Relaxed structures from a DFT study of a free-standing (100) film of 6 cation layers cut from θ (C2/m) Al2O3; indexed on a 11.8 × 2.9 × 5.6 Å cell, at -2% biaxial strain, bare

They can include metastable forms, forms that only their symmetry keeps from distorting, and reference structures, such as a clean host or a free molecule. Many lattices were held, and may come from another functional. Learned potentials proposed many of the starting structures, and made any amorphous part.

A bulk crystal (Al2O3), relaxed in r2SCAN+rVV10 with the lattice of the film's plane held:
{"group": "C2/m", "cell": {"a": 11.979, "b": 2.846, "c": 5.498, "beta": 103.25}, "sites": [["Al", "4i", 0.0881, 0, 0.793], ["Al", "4i", 0.1591, 0.5, 0.3167], ["O", "4i", 0.0017, 0.5, 0.7412], ["O", "4i", 0.1617, 0, 0.1048], ["O", "4i", 0.1739, 0, 0.5678]]}

A film (12 Al and 18 O atoms), relaxed in r2SCAN+rVV10:
30
Lattice="2.8456 0 0 0 5.4977 0 0 0 29.7" pbc="T T F"
O 1.425 1.554 7.024
O 1.425 3.98 7.05
Al 0.002 2.763 7.282
Al 1.425 0.025 7.914
O 0.002 0.042 8.953
O 0.002 2.737 9.106
Al 1.425 2.771 10.1
Al 0.002 5.453 10.849
O 1.425 4.29 10.926
O 1.425 1.278 11.047
O 0.002 0.124 12.826
Al 1.425 1.447 13.005
O 0.002 2.627 12.956
Al 0.002 4.141 13.813
O 1.425 4.185 14.823
O 1.425 1.339 14.877
Al 0.002 1.384 15.887
O 0.002 2.898 16.744
Al 1.425 4.078 16.695
O 0.002 5.401 16.874
O 1.425 4.248 18.652
O 1.425 1.236 18.774
Al 0.002 0.072 18.851
Al 1.425 2.754 19.6
O 0.002 2.788 20.594
O 0.002 5.483 20.747
Al 1.425 0.004 21.786
Al 0.002 2.763 22.418
O 1.425 1.546 22.65
O 1.425 3.972 22.676
